Relaxed surfaces of NdPt2Zn9 (I41/amd)

Miller indices refer to the conventional cell with roughly a = 10.5 Å, c = 6.9 Å. A slab's termination, or an adsorbate's site, needn't be the most stable one. Unless it was free, the lattice is the bulk crystal's, which may come from another functional.

A (110) slab (8 Nd, 16 Pt and 72 Zn atoms), relaxed in r2SCAN:
96
Lattice="6.8634 0 0 0 14.8773 0 0 0 30.3973" pbc="T T F"
Zn 2.574 9.298 7.975
Nd 6.005 9.298 8.102
Zn 3.822 6.88 8.281
Zn 1.326 11.717 8.281
Zn 6.29 6.251 8.734
Zn 5.72 12.345 8.734
Zn 4.458 4.454 8.788
Zn 0.689 14.142 8.788
Zn 1.953 5.075 8.954
Zn 3.195 13.522 8.954
Pt 1.533 7.508 9.391
Pt 3.614 11.088 9.391
Pt 6.695 3.998 9.927
Pt 5.316 14.598 9.927
Zn 0.386 1.429 10.118
Zn 4.761 2.29 10.118
Zn 3.897 8.557 10.244
Zn 1.251 10.04 10.244
Zn 2.893 0.602 10.558
Zn 2.254 3.117 10.558
Zn 6.377 8.011 10.895
Zn 5.634 10.585 10.895
Zn 0.854 5.739 11.559
Zn 4.294 12.858 11.559
Nd 4.302 5.575 11.672
Nd 0.846 13.022 11.672
Zn 2.14 8.035 11.962
Zn 3.008 10.561 11.962
Zn 5.698 0.609 12.299
Zn 6.313 3.11 12.299
Zn 1.285 1.325 12.711
Zn 3.863 2.394 12.711
Zn 4.629 8.599 12.756
Zn 0.518 9.998 12.756
Pt 1.802 3.852 13.125
Pt 3.346 14.744 13.125
Pt 0.035 7.546 13.416
Pt 5.113 11.051 13.416
Zn 2.256 6.304 13.929
Zn 2.891 12.292 13.929
Zn 6.452 5.004 13.966
Zn 5.559 13.593 13.966
Zn 3.962 4.289 14.526
Zn 1.185 14.307 14.526
Zn 4.749 6.877 14.696
Zn 0.398 11.72 14.696
Zn 2.574 1.86 15.122
Nd 2.574 9.298 15.12
Nd 6.005 1.86 15.278
Zn 6.005 9.298 15.275
Zn 1.317 4.281 15.701
Zn 3.83 14.315 15.701
Zn 0.531 6.869 15.871
Zn 4.617 11.728 15.871
Zn 3.02 6.154 16.431
Zn 2.128 12.442 16.431
Zn 5.688 4.854 16.469
Zn 6.323 13.743 16.469
Pt 1.681 0.107 16.982
Pt 3.467 3.612 16.982
Pt 5.233 7.306 17.272
Pt 6.778 11.291 17.272
Zn 3.95 1.16 17.641
Zn 1.198 2.559 17.641
Zn 0.431 8.764 17.686
Zn 4.716 9.833 17.686
Zn 2.882 8.048 18.098
Zn 2.266 10.549 18.098
Zn 6.439 0.597 18.435
Zn 5.572 3.123 18.435
Nd 0.87 5.583 18.725
Nd 4.278 13.013 18.725
Zn 4.285 5.419 18.838
Zn 0.862 13.177 18.838
Zn 2.202 0.573 19.502
Zn 2.945 3.147 19.502
Zn 5.686 8.04 19.84
Zn 6.325 10.556 19.84
Zn 4.683 1.118 20.153
Zn 0.465 2.601 20.153
Zn 1.329 8.868 20.279
Zn 3.818 9.729 20.279
Pt 3.263 7.159 20.471
Pt 1.885 11.437 20.471
Pt 0.182 0.07 21.006
Pt 4.965 3.65 21.006
Zn 5.385 6.083 21.443
Zn 6.626 12.513 21.443
Zn 1.026 6.704 21.609
Zn 4.121 11.893 21.609
Zn 2.859 4.907 21.664
Zn 2.289 13.69 21.664
Zn 0.39 4.278 22.116
Zn 4.757 14.318 22.116
Nd 2.574 1.86 22.296
Zn 6.005 1.86 22.422

A (110) slab (4 Nd, 8 Pt and 36 Zn atoms), relaxed in r2SCAN with the first 20 atoms held:
48
Lattice="6.8634 0 0 3.4317 7.4386 0 0 0 29.7625" pbc="T T F"
Zn 5.638 0.591 12.114
Zn 6.373 3.128 12.114
Zn 1.226 1.225 12.748
Zn 3.922 2.494 12.748
Pt 3.432 0 13.339
Pt 1.716 3.719 13.339
Zn 6.373 4.944 13.93
Zn 9.069 6.214 13.93
Zn 3.922 4.311 14.564
Zn 4.657 6.847 14.564
Zn 2.574 1.86 15.199
Nd 6.005 1.86 15.199
Zn 8.089 4.311 15.833
Zn 7.353 6.847 15.833
Zn 5.638 4.944 16.467
Zn 2.942 6.214 16.467
Pt 1.716 0 17.058
Pt 3.432 3.719 17.058
Zn 3.922 1.225 17.65
Zn 1.226 2.494 17.65
Nd 2.574 1.86 8.138
Zn 6.005 1.86 8.126
Zn 4.631 4.313 8.361
Zn 3.948 6.845 8.361
Zn 9.021 4.985 8.789
Zn 6.422 6.173 8.789
Pt 6.91 3.779 9.559
Pt 8.532 7.379 9.559
Zn 7.333 1.185 10.282
Zn 4.678 2.534 10.282
Zn 2.961 0.544 10.858
Zn 2.186 3.175 10.858
Zn 7.721 5.579 11.493
Nd 4.29 5.579 11.578
Zn 6.346 0.618 18.208
Zn 5.665 3.101 18.208
Zn 4.29 5.579 18.765
Nd 7.721 5.579 18.765
Zn 2.21 0.631 19.622
Zn 2.938 3.088 19.622
Zn 4.738 1.358 20.294
Zn 7.273 2.361 20.294
Pt 5.215 3.922 20.585
Pt 3.364 7.236 20.585
Zn 3.041 4.863 21.493
Zn 5.538 6.295 21.493
Zn 7.357 4.394 21.81
Zn 8.085 6.764 21.81

A (210) slab (10 Nd, 20 Pt and 90 Zn atoms), relaxed in r2SCAN with the first 34 atoms held:
120
Lattice="6.8634 0 0 0 23.523 0 0 0 27.2815" pbc="T T F"
Zn 1.226 10.384 11.516
Zn 2.206 22.146 11.516
Zn 6.373 2.124 12.264
Zn 3.922 13.886 12.264
Pt 3.432 9.409 12.465
Pt 0 21.171 12.465
Zn 2.942 4.933 12.666
Zn 0.49 16.694 12.666
Zn 5.638 8.434 13.413
Zn 4.657 20.196 13.413
Zn 2.206 2.526 13.468
Zn 0.49 4.532 13.467
Zn 1.226 14.287 13.468
Zn 2.942 16.293 13.467
Zn 0.858 0 13.641
Nd 4.29 0 13.641
Pt 5.148 5.881 13.641
Zn 2.574 11.762 13.641
Nd 6.005 11.762 13.641
Pt 5.148 17.642 13.641
Zn 2.942 7.23 13.814
Zn 1.226 9.236 13.814
Zn 0.49 18.991 13.814
Zn 2.206 20.997 13.814
Zn 4.657 3.327 13.869
Zn 5.638 15.089 13.869
Zn 0.49 6.829 14.616
Zn 2.942 18.591 14.616
Pt 0 2.352 14.817
Pt 3.432 14.114 14.817
Zn 3.922 9.637 15.018
Zn 6.373 21.399 15.018
Zn 2.206 1.377 15.765
Zn 1.226 13.139 15.765
Pt 3.628 0.347 8.146
Zn 2.872 18.958 8.318
Zn 0.584 7.251 8.394
Zn 5.624 22.38 8.563
Zn 1.197 4.783 8.694
Zn 2.203 16.508 8.7
Zn 3.082 6.706 8.793
Zn 4.697 10.634 8.812
Zn 0.366 18.528 8.783
Zn 5.598 5.541 8.925
Zn 4.707 17.28 8.897
Zn 2.356 2.386 8.994
Zn 3.048 21.438 8.977
Zn 1.242 23.41 8.982
Nd 5.787 2.338 9.112
Zn 0.363 9.699 9.061
Zn 2.167 11.586 9.093
Nd 4.304 14.118 9.202
Zn 0.999 14.154 9.155
Pt 5.071 19.846 9.206
Pt 5.208 8.077 9.264
Zn 2.836 9.091 9.678
Zn 0.545 20.936 9.72
Pt 3.499 4.503 9.925
Zn 6.502 12.014 9.975
Pt 6.796 16.358 9.99
Zn 3.963 0.218 10.564
Zn 1.22 3.759 11.049
Zn 3.933 11.583 11.127
Zn 2.183 15.536 11.107
Zn 6.435 23.294 11.085
Zn 5.671 9.667 11.214
Zn 4.641 21.362 11.199
Pt 1.686 1.161 11.338
Zn 5.611 4.542 11.446
Zn 4.247 6.985 11.392
Pt 1.733 12.898 11.376
Nd 2.563 18.846 11.414
Zn 6.007 18.768 11.376
Nd 0.829 7.069 11.463
Zn 6.384 14.209 11.474
Zn 4.677 16.305 11.458
Zn 3.867 2.548 11.561
Zn 3.867 20.975 15.721
Zn 4.677 7.218 15.824
Zn 6.384 9.314 15.808
Nd 0.829 16.454 15.819
Zn 5.611 18.981 15.836
Nd 2.563 4.677 15.867
Zn 6.007 4.755 15.906
Pt 1.733 10.625 15.905
Zn 4.247 16.538 15.889
Pt 1.686 22.362 15.944
Zn 4.641 2.161 16.083
Zn 5.671 13.856 16.068
Zn 6.435 0.229 16.196
Zn 2.183 7.987 16.175
Zn 3.933 11.94 16.155
Zn 1.22 19.764 16.232
Zn 3.963 23.305 16.717
Pt 6.796 7.165 17.292
Zn 6.502 11.509 17.306
Pt 3.499 19.02 17.356
Zn 0.545 2.587 17.562
Zn 2.836 14.432 17.603
Pt 5.208 15.446 18.017
Pt 5.071 3.677 18.076
Zn 0.999 9.369 18.127
Nd 4.304 9.405 18.079
Zn 2.167 11.937 18.189
Zn 0.363 13.824 18.22
Nd 5.787 21.185 18.17
Zn 1.242 0.113 18.3
Zn 3.048 2.085 18.305
Zn 2.356 21.137 18.287
Zn 4.707 6.243 18.385
Zn 5.598 17.982 18.357
Zn 0.366 4.995 18.499
Zn 4.697 12.889 18.47
Zn 3.082 16.817 18.489
Zn 2.203 7.015 18.582
Zn 1.197 18.74 18.588
Zn 5.624 1.143 18.719
Zn 0.584 16.272 18.887
Zn 2.872 4.565 18.963
Pt 3.628 23.176 19.136

A (101) slab (4 Nd, 8 Pt and 36 Zn atoms), relaxed in r2SCAN with the first 17 atoms held:
48
Lattice="8.1921 0 0 1.4376 8.0649 0 0 0 26.4635" pbc="T T F"
Pt 3.377 2.828 11.353
Pt 4.096 6.861 11.353
Pt 8.192 6.861 11.353
Zn 4.706 0.511 12.071
Zn 7.497 1.173 12.134
Zn 5.848 3.142 12.134
Zn 1.916 1.021 12.498
Zn 6.156 5.74 12.498
Zn 3.709 4.862 12.955
Zn 2.06 6.831 12.955
Nd 8.803 3.942 13.508
Zn 3.565 2.402 13.902
Zn 7.805 7.121 13.902
Pt 6.036 1.625 14.227
Zn 0.314 0.847 14.552
Zn 5.704 4.193 14.552
Nd 4.706 7.372 14.945
Zn 1.209 1.653 8.216
Zn 6.654 4.933 8.216
Nd 3.481 6.346 8.168
Pt 0.871 4.16 8.591
Zn 3.238 3.255 8.733
Zn 8.588 6.649 8.733
Nd 6.271 1.821 9.355
Zn 3.148 0.832 9.708
Zn 6.187 6.986 9.708
Zn 4.904 4.603 10.195
Zn 2.015 8.053 10.195
Zn 0.923 2.568 10.653
Zn 7.505 4.491 10.653
Zn 2.038 5.137 10.78
Zn 3.226 4.483 15.437
Zn 1.602 6.422 15.437
Zn 1.986 2.224 15.866
Zn 7.353 5.597 15.866
Zn 6.271 0.146 16.373
Zn 4.622 2.115 16.373
Zn 7.333 2.711 16.365
Pt 0.603 0.344 17.09
Pt 1.19 4.427 17.118
Pt 5.259 4.566 17.09
Zn 3.276 6.174 17.627
Zn 2.998 0.713 17.93
Zn 6.043 6.859 17.93
Zn 3.34 3.412 18.201
Zn 8.759 6.721 18.201
Zn 0.97 2.34 18.512
Zn 7.289 4.576 18.512

A (310) slab (8 Nd, 16 Pt and 72 Zn atoms), relaxed in r2SCAN with the first 39 atoms held:
96
Lattice="6.8634 0 0 3.4317 16.6333 0 0 0 29.6578" pbc="T T F"
Zn 5.638 9.149 12.163
Zn 8.089 9.999 12.447
Pt 5.148 6.653 12.75
Zn 2.942 8.013 12.731
Pt 3.432 14.97 12.75
Zn 7.353 5.293 12.769
Zn 2.206 3.308 13.053
Zn 4.657 4.158 13.337
Zn 0.858 0.832 13.582
Nd 4.29 0.832 13.582
Zn 7.353 7.73 13.581
Zn 3.922 10.567 13.582
Zn 8.089 14.139 13.827
Zn 5.638 14.989 14.11
Pt 6.863 3.327 14.413
Zn 6.373 10.283 14.432
Pt 8.579 11.643 14.413
Zn 3.922 13.003 14.394
Zn 4.657 8.298 14.717
Zn 2.206 9.148 15
Nd 2.574 5.822 15.245
Zn 6.005 5.822 15.245
Zn 6.373 12.72 15.244
Zn 9.805 15.557 15.246
Zn 2.206 2.496 15.49
Zn 4.657 3.346 15.773
Pt 1.716 0 16.077
Zn 6.373 1.36 16.058
Pt 6.863 8.317 16.077
Zn 7.353 15.273 16.096
Zn 9.069 13.288 16.38
Zn 4.657 14.138 16.663
Zn 3.922 1.077 16.908
Zn 7.353 3.913 16.909
Nd 4.29 10.812 16.908
Zn 7.721 10.812 16.908
Zn 4.657 7.486 17.153
Zn 2.206 8.336 17.437
Zn 7.353 6.35 17.721
Pt 3.616 0.523 8.081
Zn 9.027 15.683 8.724
Nd 5.826 2.411 8.811
Zn 2.513 2.701 8.791
Zn 1.232 0.12 8.975
Zn 6.283 12.281 8.997
Zn 6.49 14.837 9.222
Pt 3.377 5.08 9.5
Zn 3.772 11.841 9.521
Zn 5.636 9.883 9.699
Pt 8.495 13.266 9.738
Zn 8.126 10.688 9.83
Zn 3.981 14.362 10.016
Zn 1.12 4.259 10.288
Zn 4.318 7.436 10.269
Nd 7.839 7.519 10.399
Zn 3.932 0.653 10.52
Zn 5.649 5.162 10.582
Pt 3.366 9.775 10.914
Zn 6.41 0.268 11.11
Pt 1.654 1.7 11.144
Zn 3.88 3.127 11.118
Zn 8.036 15.024 11.5
Zn 5.566 15.799 11.608
Zn 6.354 2.827 11.894
Zn 2.925 5.568 11.956
Zn 2.588 12.421 12.022
Nd 6.01 12.517 12.073
Pt 5.161 5.02 17.641
Zn 2.946 3.719 17.714
Pt 6.866 13.348 17.833
Zn 1.249 1.648 18.043
Zn 5.601 2.444 18.301
Nd 9.468 15.776 18.426
Zn 6.068 15.885 18.456
Zn 6.335 8.885 18.67
Zn 3.072 6.13 18.849
Zn 9.059 12.543 18.792
Zn 4.62 13.273 19.001
Pt 8.605 10.038 19.303
Zn 6.312 11.262 19.424
Zn 3.867 8.61 19.522
Pt 3.317 1.901 19.552
Zn 5.573 6.602 19.769
Zn 8.14 7.551 19.939
Nd 0.882 4.134 19.973
Zn 4.456 4.154 20.036
Zn 3.818 11.102 20.373
Zn 7.46 14.143 20.468
Zn 1.209 1.089 20.727
Pt 5.052 15.185 20.711
Zn 5.6 1.862 20.836
Zn 3.078 13.556 21.134
Zn 7.17 16.592 21.076
Zn 8.117 11.748 21.192
Zn 5.579 12.722 21.441
Zn 9.666 16.092 21.504

A (110) slab (8 Nd, 16 Pt and 72 Zn atoms), relaxed in RPBE:
96
Lattice="7.0052 0 0 0 15.2307 0 0 0 30.7507" pbc="T T F"
Zn 2.627 9.519 7.879
Nd 6.13 9.519 8.138
Zn 3.892 7.057 8.211
Zn 1.362 11.982 8.211
Zn 6.423 6.409 8.724
Zn 5.836 12.63 8.724
Zn 4.529 4.566 8.777
Zn 0.725 14.472 8.777
Zn 1.957 5.217 8.967
Zn 3.297 13.821 8.967
Pt 1.555 7.73 9.372
Pt 3.699 11.309 9.372
Pt 6.794 4.104 9.965
Pt 5.465 14.934 9.965
Zn 0.4 1.476 10.14
Zn 4.854 2.331 10.14
Zn 3.973 8.736 10.277
Zn 1.28 10.302 10.277
Zn 2.981 0.594 10.649
Zn 2.273 3.213 10.649
Zn 6.514 8.178 10.955
Zn 5.745 10.861 10.955
Zn 0.866 5.832 11.651
Zn 4.388 13.206 11.651
Nd 4.401 5.683 11.777
Nd 0.853 13.356 11.777
Zn 2.184 8.203 12.033
Zn 3.07 10.835 12.033
Zn 5.798 0.616 12.393
Zn 6.461 3.191 12.393
Zn 1.306 1.362 12.85
Zn 3.948 2.445 12.85
Zn 4.729 8.809 12.868
Zn 0.525 10.229 12.868
Pt 1.86 3.94 13.272
Pt 3.394 15.098 13.272
Pt 0.045 7.714 13.525
Pt 5.208 11.324 13.525
Zn 6.594 5.119 14.109
Zn 2.312 6.454 14.061
Zn 2.942 12.584 14.061
Zn 5.666 13.919 14.109
Zn 4.053 4.379 14.708
Zn 1.201 14.659 14.708
Zn 4.856 7.052 14.852
Zn 0.397 11.986 14.852
Zn 2.627 1.904 15.339
Nd 2.627 9.519 15.293
Zn 6.13 9.519 15.411
Nd 6.13 1.904 15.458
Zn 1.354 4.371 15.899
Zn 3.9 14.667 15.899
Zn 0.55 7.044 16.042
Zn 4.704 11.995 16.042
Zn 3.091 6.304 16.641
Zn 2.163 12.735 16.641
Zn 5.815 4.969 16.689
Zn 6.444 14.07 16.689
Pt 1.706 0.099 17.225
Pt 3.548 3.709 17.225
Pt 5.362 7.483 17.478
Pt 6.897 11.556 17.478
Zn 4.027 1.194 17.883
Zn 1.227 2.614 17.883
Zn 0.445 8.978 17.901
Zn 4.808 10.061 17.901
Zn 2.958 8.232 18.358
Zn 2.296 10.807 18.358
Zn 6.573 0.588 18.718
Zn 5.686 3.219 18.718
Nd 0.899 5.74 18.973
Nd 4.355 13.298 18.973
Zn 4.369 5.591 19.1
Zn 0.885 13.448 19.1
Zn 2.242 0.562 19.796
Zn 3.012 3.245 19.796
Zn 5.776 8.21 20.102
Zn 6.483 10.829 20.102
Zn 4.783 1.121 20.474
Zn 0.471 2.687 20.474
Zn 1.351 9.092 20.611
Zn 3.903 9.947 20.611
Pt 3.292 7.319 20.786
Pt 1.962 11.72 20.786
Pt 0.196 0.114 21.379
Pt 5.058 3.693 21.379
Zn 5.46 6.206 21.783
Zn 6.799 12.833 21.783
Zn 2.921 5.014 22.027
Zn 1.026 6.857 21.974
Zn 4.228 12.181 21.974
Zn 2.333 14.024 22.027
Zn 0.39 4.366 22.539
Zn 4.864 14.672 22.539
Nd 2.627 1.904 22.613
Zn 6.13 1.904 22.872

A (110) slab with Cl added as an adsorbate (1 Cl, 8 Nd, 16 Pt and 72 Zn atoms), relaxed in RPBE with the first 50 atoms held:
97
Lattice="7.0052 0 0 0 15.2307 0 0 0 30.7507" pbc="T T F"
Zn 2.627 9.519 6.629
Nd 6.13 9.519 6.888
Zn 3.892 7.057 6.961
Zn 1.362 11.982 6.961
Zn 4.529 4.566 7.527
Zn 6.423 6.409 7.474
Zn 5.836 12.63 7.474
Zn 0.725 14.472 7.527
Zn 1.957 5.217 7.717
Zn 3.297 13.821 7.717
Pt 1.555 7.73 8.122
Pt 3.699 11.309 8.122
Pt 6.794 4.104 8.715
Pt 5.465 14.934 8.715
Zn 0.4 1.476 8.89
Zn 4.854 2.331 8.89
Zn 3.973 8.736 9.027
Zn 1.28 10.302 9.027
Zn 2.981 0.594 9.399
Zn 2.273 3.213 9.399
Zn 6.514 8.178 9.705
Zn 5.745 10.861 9.705
Zn 0.866 5.832 10.401
Zn 4.388 13.206 10.401
Nd 4.401 5.683 10.527
Nd 0.853 13.356 10.527
Zn 2.184 8.203 10.783
Zn 3.07 10.835 10.783
Zn 5.798 0.616 11.143
Zn 6.461 3.191 11.143
Zn 1.306 1.362 11.6
Zn 3.948 2.445 11.6
Zn 4.729 8.809 11.618
Zn 0.525 10.229 11.618
Pt 1.86 3.94 12.022
Pt 3.394 15.098 12.022
Pt 0.045 7.714 12.275
Pt 5.208 11.324 12.275
Zn 2.312 6.454 12.811
Zn 2.942 12.584 12.811
Zn 6.594 5.119 12.859
Zn 5.666 13.919 12.859
Zn 4.053 4.379 13.458
Zn 1.201 14.659 13.458
Zn 4.856 7.052 13.602
Zn 0.397 11.986 13.602
Nd 2.627 9.519 14.043
Zn 2.627 1.904 14.089
Nd 6.13 1.904 14.208
Zn 6.13 9.519 14.161
Zn 1.35 4.365 14.65
Zn 3.9 14.672 14.645
Zn 0.541 7.045 14.789
Zn 4.703 11.996 14.792
Zn 5.812 4.956 15.439
Zn 3.089 6.308 15.38
Zn 2.159 12.741 15.389
Zn 6.444 14.07 15.422
Pt 1.71 0.105 15.975
Pt 3.533 3.716 15.982
Pt 5.357 7.465 16.244
Pt 6.895 11.564 16.231
Zn 4.02 1.207 16.628
Zn 0.434 8.982 16.643
Zn 4.808 10.054 16.641
Zn 1.217 2.621 16.662
Zn 2.947 8.24 17.085
Zn 2.295 10.807 17.093
Zn 6.546 0.614 17.413
Zn 5.689 3.223 17.482
Nd 0.914 5.739 17.687
Nd 4.339 13.313 17.712
Zn 0.856 13.471 17.846
Zn 4.364 5.568 17.855
Zn 2.23 0.585 18.555
Zn 3.031 3.214 18.573
Zn 6.45 10.82 18.84
Zn 5.784 8.196 18.864
Zn 4.768 1.12 19.229
Zn 0.462 2.647 19.269
Zn 1.34 9.107 19.342
Zn 3.888 9.948 19.337
Pt 3.29 7.333 19.507
Pt 1.925 11.716 19.514
Pt 0.127 0.073 20.035
Pt 5.082 3.622 20.187
Zn 5.406 6.18 20.534
Zn 6.767 12.808 20.538
Zn 2.923 4.992 20.695
Zn 1.026 6.9 20.688
Zn 4.176 12.173 20.72
Zn 2.296 14.037 20.713
Zn 0.359 4.455 21.161
Zn 4.834 14.643 21.26
Nd 2.559 1.884 21.517
Zn 6.103 1.799 21.716
Cl 0.79 2.078 23.618

A (110) slab with OH added as an adsorbate (1 H, 8 Nd, 1 O, 16 Pt and 72 Zn atoms), relaxed in RPBE with the first 50 atoms held:
98
Lattice="7.0052 0 0 0 15.2307 0 0 0 30.7507" pbc="T T F"
Zn 2.627 9.519 6.629
Nd 6.13 9.519 6.888
Zn 3.892 7.057 6.961
Zn 1.362 11.982 6.961
Zn 4.529 4.566 7.527
Zn 6.423 6.409 7.474
Zn 5.836 12.63 7.474
Zn 0.725 14.472 7.527
Zn 1.957 5.217 7.717
Zn 3.297 13.821 7.717
Pt 1.555 7.73 8.122
Pt 3.699 11.309 8.122
Pt 6.794 4.104 8.715
Pt 5.465 14.934 8.715
Zn 0.4 1.476 8.89
Zn 4.854 2.331 8.89
Zn 3.973 8.736 9.027
Zn 1.28 10.302 9.027
Zn 2.981 0.594 9.399
Zn 2.273 3.213 9.399
Zn 6.514 8.178 9.705
Zn 5.745 10.861 9.705
Zn 0.866 5.832 10.401
Zn 4.388 13.206 10.401
Nd 4.401 5.683 10.527
Nd 0.853 13.356 10.527
Zn 2.184 8.203 10.783
Zn 3.07 10.835 10.783
Zn 5.798 0.616 11.143
Zn 6.461 3.191 11.143
Zn 1.306 1.362 11.6
Zn 3.948 2.445 11.6
Zn 4.729 8.809 11.618
Zn 0.525 10.229 11.618
Pt 1.86 3.94 12.022
Pt 3.394 15.098 12.022
Pt 0.045 7.714 12.275
Pt 5.208 11.324 12.275
Zn 2.312 6.454 12.811
Zn 2.942 12.584 12.811
Zn 6.594 5.119 12.859
Zn 5.666 13.919 12.859
Zn 4.053 4.379 13.458
Zn 1.201 14.659 13.458
Zn 4.856 7.052 13.602
Zn 0.397 11.986 13.602
Nd 2.627 9.519 14.043
Zn 2.627 1.904 14.089
Nd 6.13 1.904 14.208
Zn 6.13 9.519 14.161
Zn 1.35 4.364 14.649
Zn 3.901 14.676 14.647
Zn 0.541 7.046 14.788
Zn 4.703 11.998 14.792
Zn 5.81 4.957 15.438
Zn 3.089 6.313 15.376
Zn 2.16 12.745 15.387
Zn 6.443 14.072 15.424
Pt 1.709 0.108 15.975
Pt 3.531 3.722 15.988
Pt 5.362 7.468 16.245
Pt 6.898 11.564 16.226
Zn 4.017 1.212 16.633
Zn 0.439 8.983 16.642
Zn 4.811 10.056 16.639
Zn 1.22 2.622 16.666
Zn 2.951 8.242 17.086
Zn 2.299 10.812 17.092
Zn 6.54 0.619 17.412
Zn 5.677 3.232 17.49
Nd 0.915 5.736 17.679
Nd 4.336 13.316 17.717
Zn 4.354 5.579 17.849
Zn 0.855 13.472 17.842
Zn 2.226 0.591 18.558
Zn 3.038 3.22 18.589
Zn 6.458 10.83 18.833
Zn 5.794 8.201 18.868
Zn 4.768 1.123 19.244
Zn 0.449 2.649 19.254
Zn 1.352 9.126 19.339
Zn 3.899 9.957 19.335
Pt 3.295 7.341 19.508
Pt 1.937 11.728 19.513
Pt 0.117 0.069 20.026
Pt 5.079 3.599 20.237
Zn 5.398 6.17 20.519
Zn 6.773 12.807 20.543
Zn 2.924 4.997 20.711
Zn 1.019 6.919 20.661
Zn 4.18 12.182 20.732
Zn 2.299 14.049 20.714
Zn 0.364 4.48 21.12
Zn 4.838 14.651 21.285
Nd 2.516 1.89 21.534
Zn 6.157 1.794 21.766
O 0.799 2 23.112
H 0.609 2.67 23.787

A (110) slab with OH added as an adsorbate (1 H, 8 Nd, 1 O, 16 Pt and 72 Zn atoms), relaxed in RPBE with the first 50 atoms held:
98
Lattice="7.0052 0 0 0 15.2307 0 0 0 30.7507" pbc="T T F"
Zn 2.627 9.519 6.629
Nd 6.13 9.519 6.888
Zn 3.892 7.057 6.961
Zn 1.362 11.982 6.961
Zn 4.529 4.566 7.527
Zn 6.423 6.409 7.474
Zn 5.836 12.63 7.474
Zn 0.725 14.472 7.527
Zn 1.957 5.217 7.717
Zn 3.297 13.821 7.717
Pt 1.555 7.73 8.122
Pt 3.699 11.309 8.122
Pt 6.794 4.104 8.715
Pt 5.465 14.934 8.715
Zn 0.4 1.476 8.89
Zn 4.854 2.331 8.89
Zn 3.973 8.736 9.027
Zn 1.28 10.302 9.027
Zn 2.981 0.594 9.399
Zn 2.273 3.213 9.399
Zn 6.514 8.178 9.705
Zn 5.745 10.861 9.705
Zn 0.866 5.832 10.401
Zn 4.388 13.206 10.401
Nd 4.401 5.683 10.527
Nd 0.853 13.356 10.527
Zn 2.184 8.203 10.783
Zn 3.07 10.835 10.783
Zn 5.798 0.616 11.143
Zn 6.461 3.191 11.143
Zn 1.306 1.362 11.6
Zn 3.948 2.445 11.6
Zn 4.729 8.809 11.618
Zn 0.525 10.229 11.618
Pt 1.86 3.94 12.022
Pt 3.394 15.098 12.022
Pt 0.045 7.714 12.275
Pt 5.208 11.324 12.275
Zn 2.312 6.454 12.811
Zn 2.942 12.584 12.811
Zn 6.594 5.119 12.859
Zn 5.666 13.919 12.859
Zn 4.053 4.379 13.458
Zn 1.201 14.659 13.458
Zn 4.856 7.052 13.602
Zn 0.397 11.986 13.602
Nd 2.627 9.519 14.043
Zn 2.627 1.904 14.089
Nd 6.13 1.904 14.208
Zn 6.13 9.519 14.161
Zn 1.351 4.368 14.647
Zn 3.903 14.67 14.647
Zn 0.546 7.045 14.792
Zn 4.707 11.993 14.792
Zn 5.813 4.964 15.431
Zn 3.093 6.304 15.385
Zn 2.161 12.734 15.386
Zn 6.446 14.073 15.431
Pt 1.71 0.099 15.966
Pt 3.543 3.709 15.967
Pt 5.362 7.465 16.247
Pt 6.897 11.57 16.245
Zn 4.028 1.197 16.636
Zn 1.225 2.61 16.636
Zn 0.44 8.984 16.642
Zn 4.814 10.052 16.641
Zn 2.951 8.236 17.091
Zn 2.303 10.802 17.09
Zn 6.565 0.603 17.446
Zn 5.693 3.204 17.446
Nd 0.911 5.728 17.697
Nd 4.343 13.309 17.697
Zn 4.383 5.568 17.859
Zn 0.87 13.469 17.857
Zn 2.245 0.582 18.545
Zn 3.008 3.225 18.546
Zn 5.791 8.206 18.855
Zn 6.467 10.831 18.853
Zn 4.763 1.133 19.232
Zn 0.489 2.672 19.233
Zn 1.347 9.104 19.355
Zn 3.906 9.933 19.354
Pt 3.288 7.326 19.515
Pt 1.965 11.711 19.514
Pt 0.194 0.092 20.077
Pt 5.058 3.715 20.078
Zn 5.426 6.226 20.557
Zn 6.831 12.811 20.555
Zn 2.887 4.997 20.692
Zn 1.017 6.879 20.702
Zn 4.235 12.158 20.702
Zn 2.365 14.039 20.691
Zn 0.343 4.412 21.222
Zn 4.909 14.625 21.223
Zn 6.127 1.902 21.538
Nd 2.623 1.899 21.696
O 2.611 1.901 23.813
H 2.6 1.906 24.777
